Relaxed point defects in BeMgSn2As4 (I-4)

Each is one defect in a periodic cell, named by the atoms that it adds and removes. Nearby atoms may have rearranged, and its site needn't be the most stable one. Unless it was free, the lattice is the bulk crystal's, which may come from another functional.

Mg in place of one Sn atom (As48Be12Mg13Sn23, charge -2), relaxed in r2SCAN:
96
Lattice="-8.7134 -8.7134 -5.8831 8.7134 -8.7134 -5.8831 5.809 -5.809 11.7663" pbc="T T T"
Be 0.006 -17.411 -11.739
As -1.292 -16.112 -10.363
Mg 0.061 -14.556 -8.779
As 1.587 -15.813 -7.188
As -1.591 -13.251 -7.25
As 4.255 -13.21 -7.24
Be 2.906 -14.511 -5.919
Sn 0.004 -11.643 -5.884
Sn 5.825 -11.596 -5.877
Be 2.897 -8.726 -5.884
Be 2.917 -20.329 -5.844
Sn -5.832 -11.586 -5.846
As 1.613 -19.018 -4.579
As 4.176 -15.838 -4.514
As -4.212 -13.181 -4.518
As 1.622 -13.208 -4.508
As 7.444 -13.198 -4.518
As -1.611 -10.039 -4.523
As 4.192 -10.023 -4.514
As -4.182 -7.409 -4.52
As 1.616 -7.391 -4.519
Mg 2.872 -17.495 -2.985
Sn -0.065 -14.548 -2.995
Sn 5.81 -14.523 -2.955
Mg -2.902 -11.617 -2.932
Mg 2.907 -11.62 -2.946
Mg 8.654 -11.581 -2.894
Sn 5.835 -8.778 -2.894
Sn -0.003 -8.714 -2.943
Sn -5.831 -8.645 -2.887
Mg -2.904 -5.807 -2.95
Mg 2.909 -5.807 -2.937
As 4.482 -18.714 -1.353
As 1.295 -16.153 -1.408
As 7.133 -16.128 -1.363
As -1.303 -12.903 -1.362
As 4.466 -12.935 -1.361
As -4.49 -10.329 -1.37
As 1.326 -10.322 -1.36
As -1.329 -7.104 -1.364
As 4.492 -7.096 -1.375
As 1.326 -4.506 -1.358
As 7.123 -10.327 -1.305
Be 5.812 -17.424 0.001
Sn 2.869 -14.55 -0.034
Sn -2.88 -14.53 -0.004
Sn 8.713 -14.502 -0.001
Be -0.004 -11.608 0.007
Be 5.811 -11.633 -0.039
Sn -2.924 -8.719 0.005
Sn 2.924 -8.706 0.001
Mg 8.711 -8.715 0
Be 0.002 -5.812 -0.004
Be 5.797 -5.811 0.038
As 7.101 -7.12 1.303
As 7.092 -18.746 1.37
As -1.266 -16.122 1.36
As 4.503 -16.108 1.356
As 10.326 -16.102 1.369
As 1.287 -12.939 1.365
As 7.102 -12.931 1.374
As -1.291 -10.288 1.378
As 4.54 -10.304 1.362
As 1.295 -7.128 1.368
As 1.282 -1.291 1.411
Sn 2.903 -17.438 2.944
Sn 8.715 -17.43 2.946
Mg -0.001 -14.519 2.942
Mg 5.811 -14.523 2.921
Sn -2.906 -11.616 2.949
Sn 2.91 -11.611 2.93
Sn 8.786 -11.597 2.894
Mg 0.002 -8.705 2.947
Mg 5.844 -8.65 2.892
Mg 11.619 -14.517 2.951
Sn 2.905 -5.803 2.952
As 1.577 -15.812 4.517
As 7.375 -15.817 4.513
As -1.578 -13.229 4.527
As 4.233 -13.232 4.506
As 10.02 -13.245 4.526
As 1.584 -10.003 4.522
As 7.398 -10.012 4.476
As 4.234 -7.435 4.517
As 1.59 -4.177 4.521
Be 2.913 -14.521 5.873
Sn 0.009 -11.621 5.896
Sn 5.824 -11.61 5.859
Sn 11.622 -11.645 5.895
Be 2.907 -8.707 5.887
Be 8.713 -8.731 5.857
As 4.206 -10.03 7.246
As 10.002 -10.039 7.242
As 4.22 -4.247 7.247
Sn 5.816 -8.704 8.827
As 4.505 -7.077 10.407
